Relaxed point defects in Ge5Te6 (R-3m)

Each is one defect in a periodic cell, named by the atoms that it adds and removes. Nearby atoms may have rearranged, and its site needn't be the most stable one. Unless it was free, the lattice is the bulk crystal's, which may come from another functional.

One Ge vacancy (Ge34Te42), relaxed in r2SCAN+D4:
76
Lattice="8.1361 7.0461 0 -10.1701 3.523 0 -12.2042 -9.3948 21.1869" pbc="T T T"
Ge -6.164 3.53 0.005
Ge -2.01 3.47 0.007
Ge -4.033 7.094 0.008
Te -4.059 2.332 1.694
Te 0.002 2.283 1.667
Te -8.184 2.373 1.67
Te -6.118 5.866 1.69
Te -2.026 5.884 1.69
Te 2.035 5.867 1.695
Te 6.154 5.897 1.668
Ge -6.236 1.204 3.472
Ge 0.036 4.549 3.474
Ge 4.17 4.781 3.483
Ge -2.07 1.169 3.644
Ge -8.11 4.716 3.65
Ge -4.067 4.685 3.626
Ge -2.025 8.172 3.653
Te -8.129 -0.054 5.111
Te -4.107 0.008 5.113
Te -6.101 3.502 5.146
Te -2.021 3.515 5.145
Te 2.067 3.54 5.115
Te -10.169 3.514 5.157
Te -4.073 7.039 5.152
Ge -10.17 -1.183 7.486
Ge -6.098 -1.191 7.491
Ge -2.047 -1.174 7.467
Ge -8.139 2.307 7.465
Ge -4.054 2.336 7.487
Ge 0.027 2.335 7.469
Ge -6.104 5.845 7.486
Te -10.182 1.165 8.949
Te -2.021 1.169 8.949
Te -8.132 -2.363 8.955
Te -4.069 -2.366 8.955
Te -6.097 1.157 8.955
Te -8.131 4.663 8.95
Te -4.069 4.683 8.96
Te -10.169 -3.508 12.227
Te -6.107 -3.489 12.236
Te -12.217 0.005 12.238
Te -8.141 0.017 12.232
Te -4.056 0.01 12.237
Te -10.169 3.541 12.231
Te -6.107 3.538 12.232
Ge -8.134 -4.671 13.701
Ge -14.265 -1.161 13.718
Ge -10.184 -1.162 13.7
Ge -6.099 -1.132 13.722
Ge -12.191 2.348 13.72
Ge -8.14 2.365 13.696
Ge -4.068 2.357 13.7
Te -10.165 -5.865 16.035
Te -12.217 -2.34 16.042
Te -8.137 -2.327 16.041
Te -4.069 -2.339 16.03
Te -16.306 -2.366 16.071
Te -10.131 1.166 16.074
Te -6.109 1.229 16.076
Ge -12.213 -6.998 17.534
Ge -6.128 -3.542 17.537
Ge -12.168 0.005 17.543
Ge -10.171 -3.51 17.561
Ge -18.409 -3.607 17.704
Ge -14.274 -3.375 17.713
Ge -8.003 -0.03 17.715
Te -20.392 -4.722 19.519
Te -16.273 -4.693 19.492
Te -12.213 -4.71 19.497
Te -8.12 -4.691 19.497
Te -10.179 -1.157 19.493
Te -6.054 -1.199 19.517
Te -14.24 -1.109 19.52
Ge -10.205 -5.919 21.179
Ge -8.075 -2.355 21.182
Ge -12.228 -2.295 21.18
